Relaxed structures from a DFT study of Sb on Cu's site at the 1/2⟨110⟩ edge dislocation in Cu (Fm-3m)

They can include metastable forms and reference structures, such as a clean host or a free molecule. Learned potentials proposed many of the starting structures, and made any amorphous part.

The defect in the dipole's cell (Cu743Sb), relaxed in PBEsol with the first 502 atoms held:
744
Lattice="39.2928 0 0 0.0652 24.6673 2.1821 0 0 8.7284" pbc="T T T"
Cu 12.999 1.242 0.629
Cu 15.63 1.194 0.639
Cu 18.799 7.198 0.646
Cu 26.096 0.787 0.714
Cu 28.706 0.751 0.716
Cu 31.32 0.75 0.717
Cu 33.928 0.782 0.716
Cu 23.487 0.863 0.704
Cu 36.534 0.855 0.705
Cu 20.872 0.974 0.684
Cu 39.145 0.963 0.687
Cu 18.251 1.096 0.66
Cu 4.413 7.314 0.707
Cu 16.393 7.328 0.745
Cu 6.801 7.376 0.841
Cu 14.007 7.36 0.882
Cu 9.194 7.347 0.952
Cu 11.606 7.337 0.968
Cu 11.69 3.262 1.247
Cu 1.09 3.043 1.344
Cu 19.637 3.057 1.338
Cu 3.714 3.163 1.313
Cu 6.355 3.248 1.277
Cu 14.358 3.248 1.267
Cu 17.007 3.177 1.303
Cu 9.016 3.266 1.251
Cu 25.071 9.005 1.345
Cu 27.552 8.967 1.328
Cu 30.038 8.955 1.322
Cu 32.524 8.962 1.328
Cu 35.009 8.998 1.342
Cu 27.433 2.8 1.384
Cu 30.016 2.782 1.385
Cu 32.599 2.797 1.386
Cu 35.184 2.846 1.381
Cu 22.25 2.94 1.364
Cu 24.846 2.852 1.379
Cu 37.776 2.931 1.367
Cu 22.6 9.085 1.366
Cu 37.483 9.075 1.36
Cu 0.648 9.191 1.385
Cu 20.147 9.207 1.397
Cu 17.708 9.346 1.448
Cu 25.18 15.216 1.362
Cu 34.923 15.206 1.37
Cu 22.742 15.31 1.433
Cu 15.269 9.433 1.52
Cu 20.303 15.45 1.482
Cu 17.848 15.568 1.511
Cu 12.832 9.444 1.587
Cu 10.356 5.27 1.825
Cu 13.034 5.269 1.841
Cu 4.961 5.233 1.935
Cu 15.742 5.24 1.909
Cu 7.671 5.276 1.856
Cu 28.846 17.306 1.912
Cu 31.258 17.299 1.918
Cu 21.044 5.02 2.031
Cu 38.989 5.01 2.039
Cu 2.3 5.124 2.001
Cu 18.425 5.138 1.986
Cu 26.448 17.282 2.005
Cu 33.654 17.268 2.021
Cu 28.745 4.833 2.072
Cu 31.298 4.831 2.073
Cu 23.625 4.925 2.056
Cu 26.189 4.862 2.068
Cu 33.853 4.858 2.071
Cu 36.414 4.918 2.061
Cu 28.811 11.034 2.053
Cu 31.277 11.031 2.054
Cu 33.744 11.046 2.075
Cu 23.883 11.112 2.106
Cu 26.346 11.054 2.075
Cu 36.209 11.102 2.103
Cu 21.429 11.22 2.137
Cu 24.061 17.325 2.143
Cu 18.982 11.357 2.171
Cu 16.533 11.468 2.212
Cu 21.652 17.459 2.234
Cu 27.432 23.404 2.246
Cu 30.076 23.39 2.249
Cu 32.718 23.4 2.246
Cu 24.803 23.457 2.235
Cu 35.344 23.451 2.234
Cu 22.181 23.559 2.213
Cu 19.561 23.681 2.189
Cu 16.947 23.789 2.17
Cu 19.193 17.585 2.266
Cu 14.316 1.224 2.814
Cu 16.941 1.15 2.831
Cu 24.998 6.94 2.784
Cu 27.512 6.899 2.781
Cu 30.03 6.886 2.78
Cu 32.547 6.896 2.782
Cu 35.064 6.934 2.784
Cu 22.495 7.017 2.787
Cu 37.572 7.008 2.784
Cu 0.765 7.115 2.794
Cu 20.02 7.13 2.805
Cu 3.209 7.248 2.841
Cu 25.143 13.148 2.826
Cu 27.597 13.119 2.782
Cu 30.048 13.114 2.764
Cu 32.5 13.112 2.784
Cu 34.956 13.138 2.828
Cu 30.013 0.746 2.898
Cu 24.791 0.82 2.893
Cu 27.4 0.765 2.898
Cu 32.625 0.761 2.899
Cu 35.231 0.814 2.894
Cu 22.18 0.915 2.877
Cu 37.838 0.906 2.879
Cu 19.562 1.036 2.854
Cu 17.591 7.269 2.869
Cu 22.69 13.235 2.871
Cu 20.244 13.369 2.907
Cu 17.794 13.494 2.938
Cu 5.608 7.36 2.953
Cu 15.2 7.36 2.996
Cu 20.692 19.578 3.042
Cu 18.099 19.684 3.009
Cu 12.81 7.347 3.118
Cu 7.995 7.365 3.088
Cu 23.334 19.458 3.099
Cu 10.399 7.336 3.155
Cu 26.039 19.384 3.182
Cu 28.735 19.375 3.229
Cu 31.409 19.37 3.226
Cu 34.108 19.375 3.173
Cu 7.683 3.263 3.444
Cu 10.353 3.264 3.428
Cu 13.026 3.259 3.437
Cu 20.946 2.996 3.534
Cu 39.077 2.984 3.539
Cu 2.4 3.104 3.512
Cu 18.324 3.12 3.504
Cu 5.032 3.214 3.477
Cu 15.685 3.222 3.467
Cu 23.833 9.04 3.537
Cu 26.311 8.982 3.518
Cu 28.795 8.958 3.506
Cu 31.281 8.956 3.506
Cu 33.767 8.975 3.517
Cu 36.248 9.031 3.533
Cu 26.4 15.2 3.506
Cu 28.835 15.202 3.456
Cu 31.267 15.197 3.458
Cu 33.703 15.189 3.514
Cu 26.14 2.821 3.565
Cu 28.725 2.787 3.567
Cu 31.308 2.786 3.568
Cu 33.891 2.817 3.567
Cu 23.549 2.892 3.555
Cu 36.479 2.884 3.558
Cu 21.371 9.142 3.562
Cu 38.715 9.129 3.553
Cu 18.926 9.278 3.602
Cu 36.143 15.245 3.589
Cu 23.96 15.253 3.582
Cu 21.523 15.38 3.643
Cu 14.05 9.445 3.74
Cu 16.489 9.4 3.664
Cu 19.077 15.513 3.68
Cu 16.613 15.611 3.704
Cu 22.108 21.536 3.732
Cu 19.487 21.659 3.703
Cu 16.885 21.76 3.683
Cu 24.745 21.429 3.769
Cu 27.402 21.386 3.801
Cu 30.075 21.38 3.811
Cu 32.746 21.379 3.798
Cu 35.399 21.422 3.766
Cu 9.018 5.274 4.016
Cu 11.693 5.269 4.009
Cu 17.093 5.196 4.133
Cu 6.315 5.265 4.074
Cu 14.385 5.262 4.051
Cu 27.644 17.294 4.13
Cu 30.053 17.308 4.084
Cu 32.459 17.282 4.141
Cu 24.909 4.889 4.246
Cu 35.132 4.884 4.25
Cu 22.338 4.968 4.228
Cu 37.699 4.961 4.234
Cu 0.993 5.065 4.204
Cu 19.741 5.077 4.194
Cu 3.622 5.183 4.154
Cu 27.579 11.041 4.244
Cu 30.044 11.031 4.232
Cu 32.511 11.035 4.245
Cu 27.468 4.844 4.253
Cu 30.021 4.828 4.255
Cu 32.575 4.841 4.255
Cu 25.114 11.077 4.273
Cu 34.978 11.068 4.271
Cu 37.438 11.149 4.3
Cu 22.654 11.16 4.304
Cu 20.205 11.288 4.336
Cu 25.255 17.287 4.257
Cu 34.846 17.277 4.274
Cu 15.642 23.831 4.346
Cu 17.758 11.419 4.373
Cu 15.305 11.501 4.418
Cu 22.862 17.388 4.38
Cu 20.428 17.526 4.438
Cu 26.115 23.425 4.424
Cu 28.753 23.394 4.43
Cu 31.399 23.391 4.43
Cu 34.033 23.419 4.424
Cu 23.492 23.503 4.407
Cu 36.653 23.495 4.406
Cu 20.87 23.62 4.383
Cu 18.253 23.739 4.361
Cu 17.949 17.636 4.453
Cu 20.872 0.974 5.048
Cu 18.251 1.096 5.024
Cu 12.999 1.242 4.993
Cu 15.63 1.194 5.003
Cu 26.254 6.915 4.964
Cu 28.771 6.889 4.962
Cu 31.288 6.888 4.963
Cu 33.806 6.911 4.966
Cu 23.744 6.974 4.967
Cu 36.32 6.966 4.966
Cu 21.253 7.069 4.975
Cu 38.819 7.058 4.969
Cu 1.993 7.179 4.992
Cu 18.799 7.198 5.011
Cu 26.37 13.128 4.984
Cu 28.823 13.116 4.951
Cu 31.274 13.112 4.952
Cu 33.728 13.119 4.987
Cu 23.916 13.183 5.031
Cu 36.183 13.174 5.033
Cu 26.096 0.787 5.079
Cu 28.706 0.751 5.08
Cu 31.32 0.75 5.081
Cu 33.928 0.782 5.08
Cu 23.487 0.863 5.068
Cu 36.534 0.855 5.07
Cu 39.145 0.963 5.051
Cu 4.413 7.314 5.071
Cu 16.393 7.328 5.109
Cu 21.467 13.3 5.072
Cu 19.02 13.436 5.105
Cu 16.565 13.54 5.136
Cu 6.801 7.376 5.206
Cu 14.007 7.36 5.246
Cu 22.005 19.517 5.248
Cu 19.391 19.634 5.205
Cu 16.812 19.727 5.182
Cu 9.194 7.347 5.316
Cu 11.606 7.337 5.332
Cu 24.681 19.411 5.322
Cu 35.464 19.403 5.313
Cu 27.392 19.376 5.395
Cu 30.071 19.374 5.415
Cu 32.754 19.367 5.389
Cu 6.355 3.248 5.641
Cu 14.358 3.248 5.632
Cu 9.016 3.266 5.615
Cu 11.69 3.262 5.612
Cu 30.051 15.202 5.632
Cu 27.433 2.8 5.749
Cu 35.184 2.846 5.746
Cu 22.25 2.94 5.728
Cu 24.846 2.852 5.743
Cu 37.776 2.931 5.731
Cu 1.09 3.043 5.708
Cu 19.637 3.057 5.702
Cu 3.714 3.163 5.677
Cu 17.007 3.177 5.668
Cu 25.071 9.005 5.709
Cu 27.552 8.967 5.693
Cu 30.038 8.955 5.686
Cu 32.524 8.962 5.692
Cu 35.009 8.998 5.707
Cu 22.6 9.085 5.73
Cu 37.483 9.075 5.724
Cu 25.18 15.216 5.727
Cu 27.619 15.199 5.657
Cu 32.484 15.189 5.662
Cu 34.923 15.206 5.734
Cu 30.016 2.782 5.75
Cu 32.599 2.797 5.75
Cu 0.648 9.191 5.75
Cu 20.147 9.207 5.761
Cu 17.708 9.346 5.812
Cu 22.742 15.31 5.798
Cu 20.303 15.45 5.846
Cu 15.269 9.433 5.884
Cu 17.848 15.568 5.875
Cu 23.424 21.477 5.933
Cu 20.795 21.598 5.898
Cu 18.184 21.713 5.874
Cu 12.832 9.444 5.951
Cu 26.071 21.399 5.969
Cu 28.737 21.382 5.991
Cu 31.411 21.378 5.99
Cu 34.075 21.391 5.966
Cu 7.671 5.276 6.22
Cu 10.356 5.27 6.189
Cu 13.034 5.268 6.205
Cu 18.425 5.138 6.35
Cu 4.961 5.233 6.299
Cu 15.742 5.24 6.273
Cu 28.846 17.306 6.276
Cu 31.258 17.299 6.282
Cu 28.745 4.833 6.436
Cu 31.298 4.831 6.437
Cu 23.625 4.925 6.421
Cu 26.189 4.862 6.432
Cu 33.853 4.858 6.435
Cu 36.414 4.918 6.425
Cu 21.044 5.02 6.395
Cu 38.989 5.01 6.403
Cu 2.3 5.124 6.365
Cu 28.811 11.034 6.417
Cu 31.277 11.031 6.418
Cu 33.744 11.046 6.439
Cu 26.346 11.054 6.439
Cu 26.448 17.282 6.369
Cu 33.654 17.268 6.385
Cu 23.883 11.112 6.471
Cu 36.209 11.102 6.468
Cu 21.429 11.22 6.501
Cu 18.982 11.357 6.535
Cu 24.061 17.325 6.507
Cu 16.947 23.789 6.534
Cu 16.533 11.468 6.577
Cu 21.652 17.459 6.599
Cu 19.193 17.585 6.631
Cu 27.432 23.404 6.61
Cu 30.076 23.39 6.613
Cu 32.718 23.4 6.61
Cu 24.803 23.457 6.599
Cu 35.344 23.451 6.598
Cu 22.181 23.559 6.577
Cu 19.561 23.681 6.553
Cu 24.998 6.94 7.148
Cu 27.512 6.899 7.145
Cu 30.03 6.886 7.144
Cu 32.547 6.896 7.146
Cu 35.064 6.934 7.148
Cu 37.572 7.008 7.148
Cu 27.597 13.119 7.146
Cu 30.049 13.114 7.128
Cu 32.5 13.112 7.148
Cu 22.18 0.915 7.241
Cu 37.838 0.906 7.243
Cu 19.562 1.036 7.218
Cu 14.316 1.224 7.178
Cu 16.941 1.15 7.195
Cu 22.495 7.017 7.151
Cu 0.765 7.115 7.157
Cu 20.02 7.13 7.168
Cu 3.209 7.248 7.204
Cu 17.591 7.269 7.233
Cu 25.143 13.148 7.19
Cu 34.956 13.138 7.192
Cu 22.69 13.235 7.235
Cu 30.013 0.746 7.262
Cu 24.791 0.82 7.256
Cu 27.4 0.765 7.262
Cu 32.625 0.761 7.263
Cu 35.231 0.814 7.258
Cu 5.608 7.36 7.316
Cu 20.244 13.369 7.271
Cu 17.794 13.494 7.303
Cu 15.2 7.36 7.36
Cu 20.692 19.578 7.406
Cu 18.099 19.684 7.374
Cu 10.399 7.336 7.519
Cu 12.809 7.347 7.482
Cu 7.995 7.365 7.452
Cu 26.039 19.384 7.546
Cu 34.108 19.375 7.537
Cu 23.334 19.458 7.463
Cu 28.735 19.375 7.593
Cu 31.409 19.37 7.59
Cu 5.032 3.214 7.841
Cu 15.685 3.222 7.83
Cu 7.683 3.263 7.808
Cu 10.353 3.264 7.792
Cu 13.026 3.259 7.801
Cu 28.835 15.202 7.82
Cu 31.267 15.197 7.823
Cu 26.14 2.821 7.929
Cu 28.725 2.787 7.931
Cu 31.308 2.786 7.932
Cu 33.891 2.817 7.931
Cu 23.549 2.892 7.919
Cu 36.479 2.884 7.921
Cu 20.946 2.996 7.898
Cu 39.077 2.984 7.902
Cu 2.4 3.104 7.875
Cu 18.324 3.12 7.868
Cu 23.833 9.04 7.901
Cu 26.311 8.982 7.882
Cu 28.795 8.958 7.869
Cu 31.281 8.956 7.869
Cu 33.767 8.975 7.881
Cu 36.248 9.031 7.896
Cu 21.371 9.142 7.926
Cu 38.715 9.129 7.917
Cu 26.4 15.2 7.871
Cu 33.703 15.189 7.878
Cu 23.96 15.253 7.947
Cu 18.926 9.278 7.965
Cu 16.489 9.4 8.028
Cu 36.143 15.245 7.954
Cu 21.523 15.379 8.007
Cu 19.077 15.513 8.045
Cu 16.885 21.76 8.048
Cu 14.05 9.445 8.104
Cu 16.613 15.611 8.069
Cu 24.745 21.429 8.134
Cu 35.399 21.422 8.13
Cu 22.108 21.536 8.097
Cu 19.487 21.659 8.067
Cu 27.402 21.386 8.165
Cu 30.075 21.38 8.176
Cu 32.746 21.379 8.162
Cu 6.315 5.265 8.438
Cu 9.018 5.274 8.38
Cu 11.693 5.269 8.373
Cu 14.385 5.262 8.414
Cu 30.053 17.308 8.448
Cu 3.622 5.183 8.518
Cu 17.093 5.196 8.497
Cu 27.644 17.294 8.494
Cu 32.459 17.282 8.506
Cu 27.468 4.844 8.616
Cu 30.021 4.828 8.618
Cu 32.575 4.841 8.619
Cu 24.909 4.889 8.609
Cu 35.132 4.884 8.613
Cu 22.338 4.968 8.592
Cu 37.699 4.961 8.597
Cu 0.993 5.065 8.568
Cu 19.741 5.077 8.558
Cu 27.579 11.041 8.608
Cu 30.044 11.031 8.596
Cu 32.511 11.035 8.608
Cu 25.114 11.077 8.637
Cu 34.978 11.068 8.635
Cu 25.255 17.287 8.622
Cu 34.846 17.277 8.638
Cu 37.438 11.149 8.663
Cu 22.654 11.16 8.668
Cu 20.205 11.288 8.699
Cu 17.758 11.419 8.737
Cu 22.862 17.388 8.744
Cu 20.87 23.62 8.748
Cu 18.253 23.739 8.725
Cu 15.642 23.831 8.711
Cu 15.305 11.501 8.782
Cu 20.428 17.526 8.803
Cu 17.949 17.636 8.818
Cu 26.115 23.425 8.789
Cu 28.753 23.394 8.795
Cu 31.399 23.391 8.795
Cu 34.033 23.419 8.789
Cu 23.492 23.503 8.771
Cu 36.653 23.495 8.771
Cu 26.254 6.915 9.328
Cu 28.771 6.889 9.326
Cu 31.288 6.888 9.327
Cu 33.806 6.911 9.329
Cu 23.744 6.974 9.331
Cu 36.32 6.966 9.33
Cu 21.253 7.069 9.338
Cu 38.819 7.058 9.332
Cu 26.37 13.128 9.349
Cu 28.823 13.116 9.315
Cu 31.274 13.112 9.317
Cu 1.993 7.179 9.356
Cu 33.728 13.119 9.352
Cu 23.916 13.183 9.396
Cu 36.183 13.174 9.398
Cu 21.467 13.3 9.436
Cu 19.02 13.436 9.47
Cu 16.565 13.54 9.501
Cu 16.812 19.727 9.546
Cu 22.005 19.517 9.613
Cu 19.391 19.634 9.57
Cu 24.681 19.411 9.687
Cu 35.464 19.403 9.677
Cu 27.392 19.376 9.76
Cu 30.071 19.374 9.78
Cu 32.754 19.367 9.753
Cu 27.619 15.199 10.022
Cu 30.051 15.202 9.997
Cu 32.484 15.189 10.027
Cu 18.184 21.713 10.239
Cu 26.071 21.399 10.334
Cu 34.075 21.391 10.331
Cu 23.424 21.477 10.297
Cu 20.795 21.598 10.263
Cu 28.737 21.382 10.356
Cu 31.411 21.378 10.355
Cu 5.089 1.188 0.638
Cu 7.713 1.244 0.625
Cu 10.354 1.256 0.625
Cu 2.469 1.084 0.663
Cu 3.089 9.326 1.432
Cu 37.357 15.302 1.438
Cu 5.526 9.427 1.503
Cu 0.5 15.439 1.481
Cu 2.952 15.556 1.515
Cu 15.38 15.643 1.53
Cu 12.902 15.678 1.543
Cu 7.967 9.45 1.577
Cu 10.4 9.44 1.609
Cu 5.43 15.629 1.556
Cu 7.93 15.669 1.572
Cu 10.421 15.686 1.556
Cu 38.663 11.206 2.131
Cu 6.505 23.864 2.146
Cu 1.816 11.339 2.164
Cu 4.264 11.453 2.208
Cu 36.035 17.319 2.158
Cu 38.443 17.452 2.244
Cu 37.959 23.552 2.215
Cu 1.282 23.673 2.193
Cu 3.898 23.784 2.165
Cu 9.115 23.899 2.151
Cu 11.732 23.899 2.161
Cu 14.342 23.865 2.163
Cu 6.721 11.509 2.261
Cu 9.176 11.525 2.291
Cu 11.628 11.525 2.29
Cu 14.08 11.517 2.258
Cu 1.603 17.576 2.272
Cu 4.088 17.669 2.278
Cu 6.637 17.728 2.277
Cu 14.202 17.732 2.276
Cu 16.704 17.677 2.273
Cu 9.192 17.755 2.279
Cu 11.697 17.756 2.279
Cu 3.778 1.143 2.832
Cu 6.399 1.227 2.811
Cu 9.032 1.256 2.805
Cu 11.677 1.251 2.808
Cu 1.16 1.023 2.857
Cu 37.405 13.224 2.87
Cu 0.555 13.353 2.903
Cu 3.003 13.477 2.935
Cu 5.466 13.555 2.981
Cu 7.941 13.592 3.008
Cu 10.411 13.605 3.006
Cu 12.875 13.6 2.994
Cu 15.337 13.57 2.968
Cu 0.136 19.569 3.043
Cu 2.72 19.677 3.007
Cu 5.296 19.762 2.965
Cu 7.876 19.809 2.959
Cu 10.436 19.82 2.985
Cu 12.984 19.805 2.992
Cu 15.535 19.761 2.995
Cu 36.801 19.451 3.093
Cu 1.869 9.256 3.587
Cu 4.306 9.383 3.646
Cu 38.571 15.369 3.644
Cu 6.544 21.844 3.643
Cu 6.747 9.443 3.724
Cu 1.716 15.497 3.678
Cu 4.178 15.588 3.705
Cu 6.678 15.642 3.727
Cu 9.185 15.671 3.735
Cu 11.669 15.68 3.73
Cu 14.144 15.663 3.719
Cu 38.027 21.529 3.733
Cu 1.35 21.65 3.706
Cu 3.955 21.757 3.672
Cu 14.3 21.829 3.678
Cu 9.13 21.863 3.66
Cu 11.717 21.861 3.676
Cu 9.185 9.441 3.781
Cu 11.617 9.437 3.786
Cu 0.593 11.271 4.329
Cu 5.202 23.833 4.337
Cu 7.809 23.89 4.331
Cu 10.419 23.9 4.337
Cu 13.035 23.884 4.343
Cu 3.037 11.398 4.365
Cu 5.491 11.482 4.415
Cu 37.234 17.383 4.392
Cu 0.371 17.515 4.443
Cu 5.331 17.7 4.392
Cu 7.946 17.743 4.391
Cu 39.27 23.61 4.385
Cu 2.595 23.729 4.359
Cu 7.951 11.513 4.459
Cu 10.405 11.52 4.475
Cu 12.854 11.522 4.46
Cu 2.84 17.622 4.452
Cu 12.95 17.745 4.458
Cu 15.453 17.709 4.456
Cu 10.447 17.754 4.455
Cu 2.467 1.087 5.028
Cu 5.087 1.193 5.003
Cu 7.714 1.249 4.99
Cu 10.356 1.259 4.99
Cu 38.626 13.287 5.07
Cu 1.775 13.418 5.101
Cu 4.225 13.505 5.134
Cu 6.584 19.854 5.106
Cu 6.704 13.558 5.172
Cu 9.184 13.582 5.187
Cu 11.645 13.603 5.184
Cu 14.106 13.59 5.165
Cu 38.121 19.509 5.245
Cu 1.431 19.624 5.204
Cu 4 19.731 5.165
Cu 9.164 19.826 5.152
Cu 11.709 19.814 5.17
Cu 14.258 19.787 5.174
Cu 3.088 9.325 5.796
Cu 37.355 15.302 5.802
Cu 0.494 15.436 5.846
Cu 5.243 21.817 5.847
Cu 7.843 21.872 5.842
Cu 5.526 9.422 5.866
Cu 7.968 9.445 5.94
Cu 2.94 15.547 5.874
Cu 5.398 15.559 5.884
Cu 7.962 15.6 5.902
Cu 15.382 15.642 5.894
Cu 10.432 15.677 5.915
Cu 12.908 15.675 5.909
Cu 36.715 21.471 5.931
Cu 39.338 21.59 5.9
Cu 2.651 21.71 5.872
Cu 13.008 21.849 5.858
Cu 15.592 21.8 5.861
Cu 10.425 21.869 5.852
Cu 10.401 9.438 5.973
Cu 38.664 11.208 6.496
Cu 1.817 11.34 6.529
Cu 36.035 17.319 6.522
Cu 3.894 23.792 6.531
Cu 6.504 23.876 6.515
Cu 9.117 23.907 6.517
Cu 11.729 23.898 6.523
Cu 14.339 23.863 6.525
Cu 4.264 11.447 6.573
Cu 6.721 11.498 6.622
Cu 14.078 11.518 6.624
Cu 38.439 17.452 6.608
Cu 1.588 17.575 6.636
Cu 4.03 17.67 6.642
Sb 6.639 17.738 6.645
Cu 14.205 17.732 6.64
Cu 16.705 17.677 6.637
Cu 9.251 17.757 6.643
Cu 11.711 17.756 6.642
Cu 37.961 23.551 6.577
Cu 1.284 23.672 6.555
Cu 9.178 11.517 6.656
Cu 11.627 11.526 6.655
Cu 1.157 1.027 7.223
Cu 3.777 1.144 7.198
Cu 6.398 1.226 7.177
Cu 9.033 1.257 7.171
Cu 11.681 1.256 7.174
Cu 37.407 13.226 7.235
Cu 0.559 13.358 7.269
Cu 3.008 13.478 7.303
Cu 5.468 13.539 7.343
Cu 15.335 13.571 7.333
Cu 7.941 13.575 7.371
Cu 10.406 13.606 7.373
Cu 12.871 13.604 7.36
Cu 0.131 19.57 7.406
Cu 2.705 19.686 7.376
Cu 5.244 19.83 7.373
Cu 10.45 19.83 7.353
Cu 12.989 19.807 7.355
Cu 15.536 19.762 7.359
Cu 7.922 19.884 7.366
Cu 36.801 19.451 7.457
Cu 1.87 9.259 7.952
Cu 4.307 9.384 8.012
Cu 38.573 15.371 8.009
Cu 1.723 15.504 8.046
Cu 3.929 21.78 8.049
Cu 14.302 21.831 8.041
Cu 6.543 21.852 8.026
Cu 9.153 21.889 8.037
Cu 11.726 21.867 8.041
Cu 6.747 9.443 8.089
Cu 9.184 9.442 8.147
Cu 4.182 15.59 8.082
Cu 6.681 15.588 8.144
Cu 9.183 15.673 8.112
Cu 11.662 15.686 8.097
Cu 14.142 15.665 8.085
Cu 38.026 21.53 8.098
Cu 1.341 21.656 8.071
Cu 11.616 9.441 8.151
Cu 0.595 11.273 8.693
Cu 3.042 11.405 8.732
Cu 39.266 23.613 8.75
Cu 2.584 23.739 8.729
Cu 5.199 23.837 8.702
Cu 7.811 23.895 8.696
Cu 10.429 23.91 8.707
Cu 13.038 23.887 8.707
Cu 5.493 11.486 8.781
Cu 7.949 11.517 8.826
Cu 10.4 11.528 8.842
Cu 12.852 11.525 8.825
Cu 37.234 17.383 8.757
Cu 0.37 17.519 8.811
Cu 2.839 17.631 8.827
Cu 12.951 17.749 8.825
Cu 15.454 17.709 8.821
Cu 10.448 17.763 8.831
Cu 5.328 17.707 8.893
Cu 7.948 17.749 8.895
Cu 38.629 13.288 9.434
Cu 1.782 13.423 9.467
Cu 4.239 13.526 9.507
Cu 11.638 13.609 9.55
Cu 14.104 13.592 9.529
Cu 3.994 19.732 9.547
Cu 6.587 19.801 9.529
Cu 9.171 19.828 9.534
Cu 11.718 19.82 9.538
Cu 14.26 19.789 9.539
Cu 6.704 13.567 9.554
Cu 9.171 13.605 9.559
Cu 38.12 19.51 9.612
Cu 1.423 19.63 9.573
Cu 2.644 21.711 10.241
Cu 5.245 21.801 10.205
Cu 15.594 21.801 10.226
Cu 7.844 21.855 10.2
Cu 10.434 21.871 10.221
Cu 13.013 21.853 10.224
Cu 36.713 21.472 10.296
Cu 39.332 21.594 10.267
